Relaxed structures from a DFT study of a vacancy of O next to interstitial H in Si2N2O (Cmc21)

They can include metastable forms, forms that only their symmetry keeps from distorting, and reference structures, such as a clean host or a free molecule. Many lattices were held, and may come from another functional. Learned potentials proposed many of the starting structures, and made any amorphous part.

A supercell with the defect (1 H, 64 N, 31 O and 64 Si atoms, charge -2, net moment 1 μB), relaxed in HSE06:
160
Lattice="4.4423 8.2515 -9.7118 -4.4423 -8.2515 -9.7118 -13.327 -2.7505 0" pbc="T T T"
N -1.97 -0.67 -18.686
H -4.887 0.305 -17.452
Si -11.803 -3.558 -16.995
Si -10.435 -0.833 -16.998
Si -7.288 -0.782 -16.983
Si -1.665 -0.757 -16.998
O -8.872 -1.157 -16.754
O -13.392 -3.788 -16.75
N -2.159 0.712 -16.258
N -11.37 -2.067 -16.242
N -6.397 -2.076 -16.24
N -2.502 -2.074 -16.245
N -6.942 0.705 -16.237
Si -10.485 -4.668 -14.567
Si -7.319 -4.673 -14.57
Si -11.796 -1.92 -14.582
Si -6.029 -1.912 -14.574
Si -2.878 -1.921 -14.575
Si -10.458 0.818 -14.566
Si -7.303 0.843 -14.6
Si -1.659 0.849 -14.623
O -8.901 -4.363 -14.359
O -0.055 1.126 -14.429
O -4.451 -1.636 -14.314
O -8.894 1.113 -14.297
N -10.846 -6.176 -13.806
N -11.396 -3.421 -13.809
N -6.408 -3.425 -13.815
N -2.48 -3.428 -13.815
N -10.883 -0.68 -13.805
N -6.933 -0.673 -13.805
N -1.977 -0.665 -13.82
N -6.426 2.079 -13.784
N -2.482 2.094 -13.782
Si -1.581 -0.814 -12.156
Si -10.463 -6.328 -12.126
Si -7.302 -6.324 -12.14
Si -11.752 -3.585 -12.128
Si -6.015 -3.57 -12.148
Si -2.857 -3.575 -12.143
Si -10.472 -0.834 -12.141
Si -7.313 -0.821 -12.146
Si -6.026 1.928 -12.14
Si -2.877 1.93 -12.133
Si -1.58 4.673 -12.14
Si 1.572 4.673 -12.142
O -8.88 -6.636 -11.928
O -13.335 -3.883 -11.916
O -4.435 -3.881 -11.918
O -8.893 -1.14 -11.915
O -4.45 1.609 -11.88
O -0.002 4.356 -11.899
N -15.266 -7.571 -11.385
N -11.371 -7.577 -11.376
N -10.844 -4.827 -11.374
N -6.915 -4.818 -11.398
N -11.381 -2.076 -11.375
N -6.392 -2.066 -11.382
N -2.481 -2.069 -11.386
N -10.839 0.676 -11.383
N -6.936 0.678 -11.372
N -1.959 0.68 -11.375
N -6.397 3.432 -11.369
N -2.495 3.432 -11.368
N 1.957 6.179 -11.39
Si -16.202 -10.169 -9.716
Si -14.858 -7.421 -9.713
Si -11.689 -7.398 -9.67
Si -6.042 -7.388 -9.696
Si -10.422 -4.712 -9.681
Si -7.306 -4.671 -9.718
Si -11.745 -1.957 -9.694
Si -6.007 -1.927 -9.709
Si -2.853 -1.928 -9.712
Si -10.463 0.816 -9.71
Si -7.311 0.822 -9.707
Si -1.568 0.82 -9.708
Si -6.029 3.581 -9.703
Si -2.876 3.573 -9.701
Si -1.595 6.326 -9.706
Si 1.57 6.33 -9.719
O -8.864 -4.252 -9.57
O -13.292 -7.081 -9.479
O -4.446 -7.107 -9.476
O -4.428 -1.6 -9.484
O -8.887 1.131 -9.469
O 0.005 1.14 -9.473
O -4.452 3.885 -9.455
O -0.01 6.598 -9.507
N -11.42 -8.957 -8.969
N -15.259 -8.932 -8.963
N -10.695 -6.221 -8.952
N -6.949 -6.156 -8.963
N -11.37 -3.458 -8.954
N -6.374 -3.426 -8.956
N -2.478 -3.436 -8.958
N -10.834 -0.691 -8.955
N -1.931 -0.689 -8.951
N -2.498 2.06 -8.951
N -6.954 4.823 -8.951
N 1.955 4.82 -8.96
N -6.921 -0.678 -8.949
N -6.405 2.073 -8.946
N -1.958 4.811 -8.95
Si -9.933 -6.587 -7.266
Si -7.671 -6.248 -7.283
Si -11.679 -3.664 -7.265
Si -6.026 -3.596 -7.276
Si -2.863 -3.584 -7.286
Si -10.462 -0.845 -7.281
Si -7.301 -0.832 -7.278
Si -1.531 -0.842 -7.28
Si -6.033 1.933 -7.276
Si -2.868 1.917 -7.278
Si -1.577 4.679 -7.281
Si 1.574 4.674 -7.289
O 0 4.345 -7.057
O -13.292 -3.909 -7.036
O -4.437 -3.889 -7.046
O -8.878 -1.136 -7.049
O -4.452 1.632 -7.036
N -10.715 -4.855 -6.555
N -15.272 -7.579 -6.529
N -6.969 -4.789 -6.513
N -11.37 -2.09 -6.537
N -6.372 -2.062 -6.528
N -2.476 -2.076 -6.529
N -10.837 0.673 -6.533
N -6.933 0.679 -6.521
N -1.947 0.668 -6.53
N -6.451 3.433 -6.523
N -2.487 3.423 -6.526
Si -10.419 -4.716 -4.905
Si -7.34 -4.671 -4.855
Si -11.741 -1.955 -4.869
Si -6.011 -1.93 -4.853
Si -2.861 -1.925 -4.859
Si -10.463 0.818 -4.861
Si -1.566 0.825 -4.858
Si -7.309 0.823 -4.848
O -4.434 -1.601 -4.62
O -8.887 1.132 -4.622
O 0.008 1.138 -4.626
O -8.883 -4.32 -4.495
N -11.367 -3.451 -4.113
N -6.385 -3.43 -4.096
N -2.496 -3.433 -4.102
N -10.843 -0.686 -4.104
N -6.926 -0.68 -4.094
N -1.944 -0.681 -4.1
N -2.49 2.07 -4.108
Si -11.743 -3.585 -2.449
Si -10.46 -0.831 -2.434
Si -7.309 -0.823 -2.417
Si -1.566 -0.821 -2.425
O -13.32 -3.896 -2.195
O -8.887 -1.146 -2.203
N -11.377 -2.074 -1.676
N -6.403 -2.078 -1.669
N -1.942 0.684 -1.676
